Relaxed surfaces of P5Sc4Zr (P63/mmc)

Miller indices refer to the conventional cell with roughly a = 3.7 Å, c = 61.6 Å. A slab's termination, or an adsorbate's site, needn't be the most stable one. Unless it was free, the lattice is the bulk crystal's, which may come from another functional.

A (0001) slab (40 P, 32 Sc and 8 Zr atoms), relaxed in r2SCAN with the first 70 atoms held:
80
Lattice="3.7516 0 0 0 6.4979 0 0 0 76.6514" pbc="T T F"
P 0 2.166 12.078
P 1.876 5.415 12.078
Sc 0 0 13.618
Sc 1.876 3.249 13.618
P 1.876 1.083 15.155
P 0 4.332 15.155
Sc 0 2.166 16.694
Sc 1.876 5.415 16.694
P 0 0 18.232
P 1.876 3.249 18.232
Sc 1.876 1.083 19.771
Sc 0 4.332 19.771
P 0 2.166 21.31
P 1.876 5.415 21.31
Sc 0 0 22.846
Sc 1.876 3.249 22.846
P 1.876 1.083 24.386
P 0 4.332 24.386
Sc 0 2.166 25.916
Sc 1.876 5.415 25.916
P 0 0 27.457
P 1.876 3.249 27.457
Sc 1.876 1.083 28.964
Sc 0 4.332 28.964
P 0 2.166 30.514
P 1.876 5.415 30.514
Zr 0 0 32.022
Zr 1.876 3.249 32.022
P 1.876 1.083 33.645
P 0 4.332 33.645
Zr 0 0 35.268
Zr 1.876 3.249 35.268
P 0 2.166 36.776
P 1.876 5.415 36.776
Sc 1.876 1.083 38.326
Sc 0 4.332 38.326
P 0 0 39.832
P 1.876 3.249 39.832
Sc 0 2.166 41.374
Sc 1.876 5.415 41.374
P 1.876 1.083 42.904
P 0 4.332 42.904
Sc 0 0 44.444
Sc 1.876 3.249 44.444
P 0 2.166 45.98
P 1.876 5.415 45.98
Sc 1.876 1.083 47.519
Sc 0 4.332 47.519
P 0 0 49.058
P 1.876 3.249 49.058
Sc 0 2.166 50.596
Sc 1.876 5.415 50.596
P 1.876 1.083 52.135
P 0 4.332 52.135
Sc 0 0 53.672
Sc 1.876 3.249 53.672
P 0 2.166 55.212
P 1.876 5.415 55.212
Sc 1.876 1.083 56.741
Sc 0 4.332 56.741
P 0 0 58.283
P 1.876 3.249 58.283
Sc 0 2.166 59.79
Sc 1.876 5.415 59.79
P 1.876 1.083 61.34
P 0 4.332 61.34
Zr 0 0 62.848
Zr 1.876 3.249 62.848
P 0 2.166 64.471
P 1.876 5.415 64.471
Sc 1.876 5.323 7.925
P 0 0.062 8.922
P 1.876 3.21 8.988
Sc 1.876 1.124 10.545
Sc 0 4.294 10.551
Zr 1.876 3.281 66.103
Zr 0 6.491 66.117
P 0 4.369 67.626
P 1.876 1.036 67.657
Sc 0 2.224 68.756

A (0001) slab (20 P, 16 Sc and 4 Zr atoms), relaxed in r2SCAN with the first 34 atoms held:
40
Lattice="3.7516 0 0 -1.8758 3.249 0 0 0 75.1018" pbc="T T F"
P 0 2.166 12.078
Sc 0 0 13.618
P 1.876 1.083 15.155
Sc 0 2.166 16.694
P 0 0 18.232
Sc 1.876 1.083 19.771
P 0 2.166 21.31
Sc 0 0 22.846
P 1.876 1.083 24.386
Sc 0 2.166 25.916
P 0 0 27.457
Sc 1.876 1.083 28.964
P 0 2.166 30.514
Zr 0 0 32.022
P 1.876 1.083 33.645
Zr 0 0 35.268
P 0 2.166 36.776
Sc 1.876 1.083 38.326
P 0 0 39.832
Sc 0 2.166 41.374
P 1.876 1.083 42.904
Sc 0 0 44.444
P 0 2.166 45.98
Sc 1.876 1.083 47.519
P 0 0 49.058
Sc 0 2.166 50.596
P 1.876 1.083 52.135
Sc 0 0 53.672
P 0 2.166 55.212
Sc 1.876 1.083 56.741
P 0 0 58.283
Sc 0 2.166 59.79
P 1.876 1.083 61.34
Zr 0 0 62.848
Sc 0 2.166 7.637
P 0 0 8.979
Sc 1.876 1.083 10.6
P 0 2.166 64.442
Zr 0 0 66.242
P 1.876 1.083 67.525

A (10-10) slab (80 P, 64 Sc and 16 Zr atoms), relaxed in r2SCAN:
160
Lattice="3.7516 0 0 0 61.6514 0 0 0 26.9128" pbc="T T F"
P 0 12.405 7.408
P 0 18.421 7.408
P 0 3.111 7.476
P 0 27.715 7.476
P 0 36.922 7.623
P 0 55.555 7.623
Sc 0 7.728 7.717
Sc 0 23.098 7.717
P 0 46.239 7.849
Sc 0 32.357 7.858
Sc 0 60.12 7.858
Sc 0 41.581 7.964
Sc 0 50.896 7.964
P 1.876 9.191 8.302
P 1.876 21.635 8.302
P 1.876 30.901 8.433
P 1.876 61.576 8.433
Zr 1.876 13.639 8.521
Zr 1.876 17.187 8.521
Sc 1.876 4.375 8.583
Sc 1.876 26.451 8.583
P 1.876 40.107 8.622
P 1.876 52.37 8.622
Sc 1.876 35.662 8.761
Sc 1.876 56.815 8.761
Zr 1.876 44.702 8.88
Zr 1.876 47.775 8.88
Sc 0 10.766 9.427
Sc 0 20.059 9.427
Sc 0 1.581 9.514
P 0 6.083 9.526
P 0 15.413 9.483
P 0 24.743 9.526
Sc 0 29.244 9.514
P 0 33.968 9.7
Sc 0 38.472 9.679
Sc 0 54.006 9.679
P 0 58.509 9.7
P 0 43.142 9.902
P 0 49.336 9.902
Sc 1.876 7.653 10.64
P 1.876 12.221 10.609
P 1.876 18.604 10.609
Sc 1.876 23.173 10.64
P 1.876 2.999 10.741
P 1.876 27.827 10.741
Sc 1.876 32.386 10.797
Sc 1.876 60.091 10.797
P 1.876 37.034 10.911
Sc 1.876 41.557 10.948
Sc 1.876 50.92 10.948
P 1.876 55.443 10.911
P 1.876 46.239 11
P 0 9.212 11.637
P 0 21.614 11.637
Zr 0 13.763 11.687
Zr 0 17.063 11.687
P 0 0.001 11.789
Sc 0 4.56 11.786
Sc 0 26.266 11.786
P 0 30.824 11.789
Sc 0 35.481 11.953
P 0 40.019 11.956
P 0 52.458 11.956
Sc 0 56.996 11.953
Zr 0 44.596 12.082
Zr 0 47.882 12.082
P 1.876 15.413 12.705
P 1.876 6.136 12.771
Sc 1.876 10.685 12.756
Sc 1.876 20.141 12.756
P 1.876 24.69 12.771
Sc 1.876 1.5 12.894
Sc 1.876 29.326 12.894
P 1.876 33.901 12.943
P 1.876 58.577 12.943
Sc 1.876 38.53 13.056
P 1.876 43.063 13.104
P 1.876 49.415 13.104
Sc 1.876 53.947 13.056
P 0 12.237 13.809
P 0 18.589 13.809
Sc 0 7.705 13.857
Sc 0 23.121 13.857
P 0 3.075 13.97
P 0 27.751 13.97
Sc 0 32.326 14.019
Sc 0 60.151 14.019
P 0 36.962 14.142
P 0 55.516 14.142
Sc 0 41.51 14.157
P 0 46.239 14.208
Sc 0 50.967 14.157
Zr 1.876 13.77 14.831
Zr 1.876 17.056 14.831
Sc 1.876 4.655 14.959
P 1.876 9.193 14.957
P 1.876 21.633 14.957
Sc 1.876 26.171 14.959
P 1.876 -0.001 15.124
P 1.876 30.827 15.124
Sc 1.876 35.385 15.127
Sc 1.876 57.092 15.127
Zr 1.876 44.589 15.226
Zr 1.876 47.888 15.226
P 1.876 40.038 15.276
P 1.876 52.44 15.276
P 0 15.413 15.912
P 0 6.208 16.002
Sc 0 10.731 15.965
Sc 0 20.094 15.965
P 0 24.617 16.002
Sc 0 1.56 16.116
Sc 0 29.266 16.116
P 0 33.824 16.172
P 0 58.653 16.172
Sc 0 38.479 16.273
P 0 43.047 16.304
P 0 49.43 16.304
Sc 0 53.999 16.273
P 1.876 12.316 17.01
P 1.876 18.51 17.01
P 1.876 3.142 17.213
Sc 1.876 7.646 17.234
Sc 1.876 23.18 17.234
P 1.876 27.684 17.213
Sc 1.876 32.407 17.398
P 1.876 36.909 17.387
P 1.876 46.239 17.429
P 1.876 55.568 17.387
Sc 1.876 60.07 17.398
Sc 1.876 41.592 17.486
Sc 1.876 50.885 17.486
Zr 0 13.876 18.033
Zr 0 16.949 18.033
Sc 0 4.837 18.152
Sc 0 25.989 18.152
P 0 9.281 18.291
P 0 21.544 18.291
Sc 0 35.201 18.329
Sc 0 57.276 18.329
Zr 0 44.465 18.392
Zr 0 48.013 18.392
P 0 0.076 18.48
P 0 30.75 18.48
P 0 40.017 18.611
P 0 52.46 18.611
Sc 1.876 10.755 18.949
Sc 1.876 20.07 18.949
Sc 1.876 1.531 19.054
P 1.876 15.413 19.064
Sc 1.876 29.295 19.054
Sc 1.876 38.553 19.196
Sc 1.876 53.924 19.196
P 1.876 6.096 19.29
P 1.876 24.729 19.29
P 1.876 33.937 19.436
P 1.876 58.54 19.436
P 1.876 43.23 19.504
P 1.876 49.247 19.504

A (10-12) slab (80 P, 64 Sc and 16 Zr atoms), relaxed in r2SCAN with the first 60 atoms held:
160
Lattice="3.7516 0 0 0 61.9929 0 0 0 27.9242" pbc="T T F"
Sc 1.876 29.012 11.647
P 1.876 8.834 11.698
P 0 39.83 11.698
Sc 1.876 50.752 11.76
Sc 0 1.076 11.969
Sc 0 22.788 12.08
P 1.876 33.603 12.131
Zr 1.876 13.373 12.176
Zr 0 44.37 12.176
P 1.876 55.305 12.24
P 0 5.666 12.453
Zr 1.876 16.602 12.517
Zr 0 47.598 12.517
P 0 27.368 12.563
Sc 1.876 38.184 12.613
Sc 1.876 59.895 12.724
Sc 0 10.219 12.933
P 1.876 21.141 12.995
Sc 0 31.959 13.046
P 0 52.137 12.995
P 1.876 42.756 13.095
P 1.876 2.493 13.208
P 0 14.874 13.424
Sc 1.876 25.727 13.478
P 0 36.549 13.53
Sc 0 56.723 13.478
Sc 1.876 7.074 13.69
P 1.876 48.984 13.752
Sc 0 19.529 13.914
P 1.876 30.315 13.962
Sc 0 41.102 14.01
P 0 61.312 13.962
P 1.876 11.647 14.172
Sc 1.876 53.557 14.234
Sc 0 3.908 14.446
P 0 24.082 14.394
Sc 1.876 34.904 14.446
P 0 45.757 14.501
P 1.876 58.138 14.717
P 1.876 17.874 14.829
P 0 8.493 14.929
Sc 0 28.672 14.878
P 1.876 39.49 14.929
Sc 0 50.412 14.991
Sc 1.876 0.735 15.2
Sc 1.876 22.447 15.311
Zr 0 13.033 15.408
P 0 33.262 15.362
Zr 1.876 44.029 15.408
P 0 54.965 15.471
P 1.876 5.325 15.684
Zr 0 16.261 15.748
Zr 1.876 47.257 15.748
P 1.876 27.028 15.794
Sc 0 37.843 15.845
Sc 0 59.555 15.955
Sc 1.876 9.878 16.164
P 0 20.8 16.226
P 1.876 51.797 16.226
Sc 1.876 31.618 16.277
P 0 0.21 7.5
P 1.876 12.499 7.751
Sc 0 41.746 7.826
P 0 24.677 8
Sc 1.876 54.358 8.062
Sc 1.876 35.468 8.231
P 0 46.42 8.174
Sc 0 4.677 8.312
P 1.876 40.124 8.32
P 1.876 58.793 8.281
P 1.876 18.424 8.406
P 0 9.132 8.489
Sc 0 29.133 8.684
P 0 33.888 8.748
Sc 0 50.984 8.708
Sc 1.876 1.288 8.83
Sc 1.876 23.167 8.919
P 0 55.65 8.948
Zr 0 13.559 8.999
Zr 1.876 44.75 9.006
P 1.876 6.009 9.12
P 1.876 27.686 9.232
Zr 1.876 47.872 9.327
Zr 0 17.099 9.387
Sc 0 60.262 9.364
Sc 1.876 10.517 9.54
Sc 0 38.626 9.471
P 0 21.52 9.729
P 1.876 52.437 9.68
P 0 2.837 9.946
Sc 1.876 32.407 9.924
P 0 43.113 9.897
P 1.876 15.226 10.158
Sc 0 25.955 10.195
P 1.876 36.92 10.238
Sc 1.876 57.177 10.221
Sc 0 7.52 10.411
P 0 49.304 10.541
Sc 1.876 19.93 10.563
P 0 30.706 10.615
Sc 1.876 41.484 10.809
P 1.876 61.639 10.774
P 0 11.965 10.96
Sc 0 53.914 11.059
P 1.876 24.434 11.212
Sc 1.876 4.272 11.256
Sc 0 35.279 11.265
P 1.876 46.094 11.263
P 0 58.498 11.498
P 0 18.254 11.627
P 0 42.38 16.3
P 0 2.169 16.405
Sc 1.876 56.318 16.634
P 1.876 14.535 16.66
Sc 0 25.41 16.666
P 1.876 36.187 16.712
Sc 0 6.719 16.867
P 0 48.67 16.965
Sc 1.876 19.138 17.114
P 0 29.965 17.147
P 1.876 60.939 17.308
P 0 11.323 17.385
Sc 1.876 40.713 17.352
Sc 0 53.118 17.513
P 1.876 23.694 17.729
Sc 1.876 3.479 17.762
Sc 0 34.561 17.758
P 1.876 45.41 17.768
P 0 17.51 18.028
P 0 57.78 17.962
P 1.876 8.198 18.225
Sc 1.876 28.458 18.169
P 0 39.124 18.187
Sc 0 0.584 18.419
Sc 0 21.962 18.437
Sc 1.876 50.124 18.391
Zr 0 43.537 18.539
Zr 1.876 12.756 18.595
P 1.876 32.904 18.596
P 1.876 54.635 18.779
Zr 1.876 15.875 18.921
Zr 0 47.079 18.926
P 0 4.998 19.011
Sc 1.876 37.491 18.975
Sc 1.876 59.107 18.958
P 0 26.719 19.115
Sc 0 9.64 19.225
Sc 0 31.281 19.422
P 0 51.517 19.442
P 1.876 42.212 19.519
P 1.876 1.75 19.623
P 1.876 20.486 19.607
Sc 1.876 25.265 19.645
Sc 0 55.929 19.688
P 0 14.205 19.75
Sc 1.876 6.324 19.881
P 0 36.012 19.913
Sc 0 18.859 20.108
P 1.876 48.142 20.174
P 1.876 29.771 20.347

A (10-11) slab (80 P, 64 Sc and 16 Zr atoms), relaxed in r2SCAN with the first 58 atoms held:
160
Lattice="3.7516 0 0 1.8758 61.737 0 0 0 27.8389" pbc="T T F"
Sc 1.876 22.825 11.607
P 3.752 42.82 11.576
Sc 3.752 4.266 11.713
P 1.876 27.425 11.849
P 3.752 49.073 11.905
P 3.752 8.871 11.956
Sc 1.876 32.034 12.092
Sc 3.752 53.665 12.147
Zr 3.752 13.429 12.196
P 1.876 36.643 12.335
Zr 3.752 16.67 12.367
P 3.752 58.265 12.39
Sc 1.876 1.137 12.633
P 3.752 21.228 12.607
Sc 1.876 41.215 12.576
Sc 3.752 25.833 12.85
P 1.876 45.89 12.822
P 1.876 5.746 12.875
Sc 1.876 10.318 13.116
P 3.752 30.441 13.092
Sc 1.876 50.564 13.068
Sc 3.752 35.049 13.335
P 1.876 55.136 13.309
P 1.876 14.993 13.363
Sc 1.876 19.667 13.609
P 3.752 39.654 13.578
Sc 1.876 59.745 13.552
P 3.752 2.617 13.795
Zr 3.752 44.212 13.818
P 1.876 24.239 13.85
Sc 3.752 7.217 14.037
Zr 3.752 47.453 13.989
Sc 1.876 28.848 14.093
P 3.752 52.011 14.229
P 3.752 11.809 14.279
P 1.876 33.457 14.336
Sc 3.752 56.616 14.472
P 3.752 18.062 14.609
Sc 1.876 38.057 14.578
P 3.752 61.224 14.715
P 1.876 42.649 14.82
Sc 3.752 22.654 14.851
Sc 1.876 4.095 14.957
P 3.752 27.254 15.093
P 1.876 48.902 15.15
P 1.876 8.7 15.2
Sc 3.752 31.863 15.336
Zr 1.876 13.258 15.44
Sc 1.876 53.494 15.392
Zr 1.876 16.499 15.611
P 3.752 36.472 15.579
P 1.876 58.094 15.634
Sc 3.752 41.044 15.82
Sc 3.752 0.966 15.877
P 1.876 21.057 15.851
P 3.752 5.575 16.12
Sc 1.876 25.662 16.094
P 3.752 45.719 16.066
Sc 3.752 7.604 7.779
P 3.752 52.358 7.767
P 3.752 12.263 7.858
Sc 1.876 29.016 7.928
P 1.876 33.663 7.877
Zr 3.752 47.686 7.885
P 3.752 18.283 8.183
P 1.876 42.967 8.335
Sc 3.752 57.07 8.33
P 3.752 61.645 8.276
P 3.752 27.467 8.427
Sc 1.876 38.213 8.418
P 1.876 9.015 8.602
Sc 3.752 22.853 8.618
P 1.876 49.161 8.584
Sc 1.876 4.587 8.675
Sc 3.752 32.351 8.896
Sc 1.876 53.595 8.934
Zr 1.876 13.443 9.026
P 3.752 36.767 8.98
P 1.876 58.458 9.035
Zr 1.876 16.98 9.214
P 1.876 21.399 9.252
Sc 3.752 1.139 9.414
Sc 3.752 41.552 9.352
P 3.752 5.935 9.657
Sc 1.876 26.07 9.721
P 3.752 46.052 9.708
Sc 3.752 10.516 9.787
P 1.876 30.586 9.789
Sc 3.752 50.768 9.753
Sc 1.876 35.092 9.989
P 3.752 55.278 9.991
P 3.752 15.162 10.091
Sc 3.752 60.023 10.227
Sc 3.752 19.791 10.307
P 1.876 39.84 10.257
P 1.876 2.825 10.427
Zr 1.876 44.279 10.427
P 3.752 24.448 10.531
Sc 1.876 7.45 10.866
Sc 3.752 29.045 10.897
Zr 1.876 47.624 10.855
P 1.876 52.154 11.024
P 1.876 11.936 11.051
P 3.752 33.626 11.127
Sc 1.876 56.787 11.26
P 1.876 18.266 11.387
Sc 3.752 38.215 11.374
P 1.876 61.386 11.506
Sc 3.752 10.148 16.325
P 1.876 30.255 16.289
Sc 3.752 50.389 16.283
Sc 1.876 34.91 16.537
P 3.752 54.993 16.523
P 3.752 14.824 16.601
Sc 3.752 59.548 16.75
Sc 3.752 19.5 16.818
P 1.876 39.464 16.796
P 1.876 2.454 16.999
Zr 1.876 44.029 16.997
P 3.752 24.052 17.055
Zr 1.876 47.295 17.194
Sc 1.876 6.962 17.333
P 1.876 11.666 17.517
Sc 3.752 28.682 17.461
P 1.876 51.833 17.507
P 3.752 33.293 17.61
P 1.876 17.87 17.838
Sc 1.876 56.338 17.829
Sc 3.752 38.028 17.962
P 3.752 42.469 18.017
P 1.876 61.047 17.973
Sc 1.876 22.563 18.163
Sc 3.752 3.899 18.33
P 1.876 27.074 18.352
P 3.752 8.547 18.518
Sc 1.876 31.563 18.471
P 3.752 48.633 18.477
Zr 3.752 13.181 18.632
Sc 3.752 53.475 18.588
Zr 3.752 16.249 18.793
Sc 1.876 0.913 19.02
P 1.876 36.331 18.964
Sc 1.876 40.794 19.008
P 3.752 57.922 19.018
P 3.752 20.873 19.182
Sc 3.752 25.484 19.245
Sc 1.876 50.071 19.208
P 1.876 5.414 19.345
Sc 1.876 9.935 19.311
P 1.876 45.462 19.319
Sc 3.752 34.855 19.497
P 3.752 30.268 19.579
P 1.876 14.66 19.74
Sc 1.876 59.329 19.717
Sc 1.876 19.392 19.807
P 1.876 54.667 19.753
Zr 3.752 43.964 19.951
P 3.752 39.531 20.059
P 3.752 2.032 20.308
P 1.876 24.029 20.26

A (10-13) slab (80 P, 64 Sc and 16 Zr atoms), relaxed in r2SCAN with the first 59 atoms held:
160
Lattice="3.7516 0 0 1.8758 62.4171 0 0 0 27.6403" pbc="T T F"
Zr 3.752 43.053 11.525
Sc 1.876 36.853 11.642
P 3.752 57.179 11.566
Sc 3.752 2.528 11.697
P 1.876 10.271 11.825
Sc 3.752 30.614 11.752
Sc 1.876 24.368 11.861
Sc 3.752 18.156 11.975
Zr 3.752 46.26 12.032
P 1.876 53.971 12.155
Sc 3.752 61.738 12.286
P 3.752 7.083 12.417
P 1.876 41.395 12.36
P 3.752 35.173 12.472
P 1.876 28.926 12.581
P 3.752 22.678 12.69
P 3.752 50.768 12.745
P 1.876 16.456 12.803
Sc 1.876 58.53 12.876
P 1.876 3.88 13.007
Zr 3.752 11.591 13.13
Sc 3.752 39.695 13.187
Sc 1.876 33.483 13.302
P 1.876 47.58 13.337
Sc 3.752 27.237 13.411
Sc 1.876 20.998 13.521
Sc 3.752 55.323 13.465
P 3.752 0.672 13.597
Zr 3.752 14.798 13.637
Sc 1.876 8.402 13.722
P 3.752 44.318 13.918
P 1.876 38.038 14.022
P 3.752 31.796 14.131
Sc 1.876 52.122 14.055
P 1.876 25.548 14.24
P 3.752 59.88 14.186
Sc 3.752 5.222 14.316
P 3.752 19.306 14.35
P 1.876 13.025 14.453
Sc 3.752 48.942 14.649
Zr 1.876 42.546 14.734
P 1.876 56.672 14.775
Sc 1.876 2.021 14.906
Sc 3.752 36.346 14.851
P 3.752 9.763 15.034
Sc 1.876 30.107 14.961
Sc 3.752 23.861 15.07
Sc 1.876 17.649 15.184
Zr 1.876 45.752 15.241
P 3.752 53.464 15.364
Sc 1.876 61.231 15.496
P 1.876 6.575 15.626
P 3.752 40.887 15.569
P 1.876 34.666 15.681
P 3.752 28.418 15.79
P 1.876 22.171 15.899
P 3.752 15.949 16.012
P 1.876 50.261 15.954
Sc 3.752 58.022 16.085
P 3.752 45.326 7.616
P 1.876 38.974 7.665
P 3.752 32.62 7.809
P 3.752 61.085 7.771
P 1.876 26.369 7.919
Sc 1.876 53.218 7.935
P 3.752 20.172 7.993
Sc 3.752 6.298 8.143
P 1.876 14.012 8.166
Zr 1.876 43.618 8.435
Sc 3.752 49.854 8.436
P 1.876 57.662 8.38
Sc 3.752 37.403 8.521
P 3.752 10.702 8.64
Sc 1.876 3.097 8.7
Sc 1.876 31.092 8.657
Sc 3.752 24.842 8.767
Sc 1.876 18.675 8.85
Zr 1.876 46.69 8.854
P 3.752 54.471 8.876
P 1.876 7.561 9.134
P 3.752 41.964 9.09
Sc 1.876 62.099 9.132
P 1.876 35.717 9.244
P 3.752 29.439 9.371
P 1.876 23.197 9.485
P 1.876 51.232 9.481
Sc 3.752 59.068 9.541
P 3.752 16.974 9.579
Zr 1.876 11.992 9.731
P 3.752 4.376 9.773
Sc 1.876 40.184 9.894
Sc 3.752 34.007 10.009
Sc 1.876 27.738 10.132
P 3.752 48.06 10.147
Sc 3.752 21.496 10.224
Sc 1.876 55.937 10.222
P 1.876 1.214 10.302
Zr 1.876 15.33 10.307
Sc 3.752 8.966 10.47
P 1.876 44.841 10.726
P 3.752 38.572 10.852
Sc 3.752 52.646 10.908
P 1.876 32.323 10.968
P 1.876 60.379 11.017
P 3.752 26.074 11.079
Sc 1.876 5.773 11.178
P 1.876 19.828 11.188
P 3.752 13.522 11.277
Sc 1.876 49.411 11.484
P 3.752 3.36 16.217
Zr 1.876 11.065 16.308
Sc 1.876 39.207 16.373
Sc 3.752 32.967 16.453
P 3.752 47.103 16.531
Sc 1.876 26.715 16.565
Sc 1.876 54.765 16.603
Sc 3.752 20.456 16.691
P 1.876 0.17 16.767
Sc 3.752 7.905 16.897
Zr 1.876 14.318 16.85
P 1.876 43.794 17.166
P 3.752 37.522 17.279
Sc 3.752 51.514 17.309
P 1.876 31.279 17.399
P 3.752 12.532 17.531
P 3.752 25.02 17.516
P 1.876 59.337 17.473
Sc 1.876 4.627 17.571
P 1.876 18.77 17.603
Zr 3.752 42.012 17.798
Sc 1.876 35.826 17.949
Sc 1.876 48.483 18.037
P 3.752 56.169 18.025
Sc 3.752 29.564 18.061
Sc 3.752 1.478 18.243
P 1.876 9.317 18.245
Sc 1.876 23.292 18.178
Sc 3.752 17.036 18.324
Zr 3.752 45.421 18.41
P 1.876 52.967 18.65
Sc 3.752 60.865 18.648
P 3.752 6.102 18.931
P 1.876 40.492 18.869
P 3.752 34.262 19.037
P 1.876 28.005 19.14
P 3.752 49.809 19.149
Sc 1.876 57.466 19.079
Zr 3.752 10.718 19.308
P 3.752 21.727 19.255
P 1.876 2.888 19.406
P 1.876 15.455 19.356
Sc 3.752 38.909 19.368
Sc 1.876 32.669 19.461
Sc 3.752 26.41 19.576
Sc 3.752 54.213 19.625
Zr 3.752 13.775 19.732
Sc 1.876 20.114 19.685
P 1.876 46.385 19.723
Sc 1.876 7.398 19.854
P 1.876 61.867 20.018

A (0001) slab (80 P, 64 Sc and 16 Zr atoms), relaxed in r2SCAN with the first 144 atoms held:
160
Lattice="6.4979 0 0 0 7.5031 0 0 0 78.1913" pbc="T T F"
Sc 4.332 0 12.115
Sc 1.083 1.876 12.115
Sc 4.332 3.752 12.115
Sc 1.083 5.627 12.115
P 0 0 13.654
P 3.249 1.876 13.654
P 0 3.752 13.654
P 3.249 5.627 13.654
Sc 2.166 0 15.192
Sc 5.415 1.876 15.192
Sc 2.166 3.752 15.192
Sc 5.415 5.627 15.192
P 4.332 0 16.731
P 1.083 1.876 16.731
P 4.332 3.752 16.731
P 1.083 5.627 16.731
Sc 0 0 18.268
Sc 3.249 1.876 18.268
Sc 0 3.752 18.268
Sc 3.249 5.627 18.268
P 2.166 0 19.808
P 5.415 1.876 19.808
P 2.166 3.752 19.808
P 5.415 5.627 19.808
Sc 4.332 0 21.338
Sc 1.083 1.876 21.338
Sc 4.332 3.752 21.338
Sc 1.083 5.627 21.338
P 0 0 22.879
P 3.249 1.876 22.879
P 0 3.752 22.879
P 3.249 5.627 22.879
Sc 2.166 0 24.386
Sc 5.415 1.876 24.386
Sc 2.166 3.752 24.386
Sc 5.415 5.627 24.386
P 4.332 0 25.936
P 1.083 1.876 25.936
P 4.332 3.752 25.936
P 1.083 5.627 25.936
Zr 0 0 27.444
Zr 3.249 1.876 27.444
Zr 0 3.752 27.444
Zr 3.249 5.627 27.444
P 2.166 0 29.067
P 5.415 1.876 29.067
P 2.166 3.752 29.067
P 5.415 5.627 29.067
Zr 0 0 30.69
Zr 3.249 1.876 30.69
Zr 0 3.752 30.69
Zr 3.249 5.627 30.69
P 4.332 0 32.198
P 1.083 1.876 32.198
P 4.332 3.752 32.198
P 1.083 5.627 32.198
Sc 2.166 0 33.748
Sc 5.415 1.876 33.748
Sc 2.166 3.752 33.748
Sc 5.415 5.627 33.748
P 0 0 35.254
P 3.249 1.876 35.254
P 0 3.752 35.254
P 3.249 5.627 35.254
Sc 4.332 0 36.796
Sc 1.083 1.876 36.796
Sc 4.332 3.752 36.796
Sc 1.083 5.627 36.796
P 2.166 0 38.326
P 5.415 1.876 38.326
P 2.166 3.752 38.326
P 5.415 5.627 38.326
Sc 0 0 39.866
Sc 3.249 1.876 39.866
Sc 0 3.752 39.866
Sc 3.249 5.627 39.866
P 4.332 0 41.402
P 1.083 1.876 41.402
P 4.332 3.752 41.402
P 1.083 5.627 41.402
Sc 2.166 0 42.941
Sc 5.415 1.876 42.941
Sc 2.166 3.752 42.941
Sc 5.415 5.627 42.941
P 0 0 44.48
P 3.249 1.876 44.48
P 0 3.752 44.48
P 3.249 5.627 44.48
Sc 4.332 0 46.018
Sc 1.083 1.876 46.018
Sc 4.332 3.752 46.018
Sc 1.083 5.627 46.018
P 2.166 0 47.557
P 5.415 1.876 47.557
P 2.166 3.752 47.557
P 5.415 5.627 47.557
Sc 0 0 49.094
Sc 3.249 1.876 49.094
Sc 0 3.752 49.094
Sc 3.249 5.627 49.094
P 4.332 0 50.633
P 1.083 1.876 50.633
P 4.332 3.752 50.633
P 1.083 5.627 50.633
Sc 2.166 0 52.163
Sc 5.415 1.876 52.163
Sc 2.166 3.752 52.163
Sc 5.415 5.627 52.163
P 0 0 53.705
P 3.249 1.876 53.705
P 0 3.752 53.705
P 3.249 5.627 53.705
Sc 4.332 0 55.212
Sc 1.083 1.876 55.212
Sc 4.332 3.752 55.212
Sc 1.083 5.627 55.212
P 2.166 0 56.761
P 5.415 1.876 56.761
P 2.166 3.752 56.761
P 5.415 5.627 56.761
Zr 0 0 58.269
Zr 3.249 1.876 58.269
Zr 0 3.752 58.269
Zr 3.249 5.627 58.269
P 4.332 0 59.892
P 1.083 1.876 59.892
P 4.332 3.752 59.892
P 1.083 5.627 59.892
Zr 0 0 61.516
Zr 3.249 1.876 61.516
Zr 0 3.752 61.516
Zr 3.249 5.627 61.516
P 2.166 0 63.024
P 5.415 1.876 63.024
P 2.166 3.752 63.024
P 5.415 5.627 63.024
Sc 4.332 0 64.573
Sc 1.083 1.876 64.573
Sc 4.332 3.752 64.573
Sc 1.083 5.627 64.573
P 0 0 66.08
P 3.249 1.876 66.08
P 0 3.752 66.08
P 3.249 5.627 66.08
P 4.27 0 7.662
Sc 6.249 0 9.203
Sc 3.366 1.752 9.23
Sc 3.366 5.751 9.23
P 2.217 3.752 10.431
P 2.071 0 10.541
P 5.441 1.904 10.608
P 5.441 5.599 10.608
Sc 1.983 0 67.599
Sc 5.479 1.999 67.564
Sc 5.479 5.504 67.564
Sc 2.226 3.752 67.695
P 1.056 1.823 69.146
P 1.056 5.68 69.146
P 4.387 3.752 69.154
Sc 0.052 3.752 70.253
